Relaxed crystal structures

Cs3MgH5 (I4/mcm), relaxed in PBE:
{"group": "I4/mcm", "cell": {"a": 8.427, "c": 12.848}, "sites": [["Cs", "4a", 0, 0, 0.25], ["Cs", "8h", 0.1805, 0.6805, 0], ["Mg", "4b", 0, 0.5, 0.25], ["H", "4c", 0, 0, 0], ["H", "16l", 0.1245, 0.6245, 0.338]]}

Mg2FeH6 (Fm-3m), relaxed in PBE:
{"group": "Fm-3m", "cell": {"a": 6.404}, "sites": [["Fe", "4a", 0, 0, 0], ["Mg", "8c", 0.25, 0.25, 0.25], ["H", "24e", 0.2434, 0, 0]]}

Mg2CoH5 (P4/nmm), relaxed in PBE:
{"group": "P4/nmm", "origin": 2, "cell": {"a": 4.447, "c": 6.59}, "sites": [["Co", "2c", 0.25, 0.25, 0.2574], ["Mg", "2a", 0.75, 0.25, 0], ["Mg", "2b", 0.75, 0.25, 0.5], ["H", "2c", 0.25, 0.25, 0.4949], ["H", "8j", 0.492, 0.492, 0.2292]]}

SrMg2As2 (P-3m1), relaxed in PBE:
{"group": "P-3m1", "cell": {"a": 4.444, "c": 7.437}, "sites": [["Sr", "1a", 0, 0, 0], ["Mg", "2d", "1/3", "2/3", 0.6285], ["As", "2d", "1/3", "2/3", 0.2611]]}
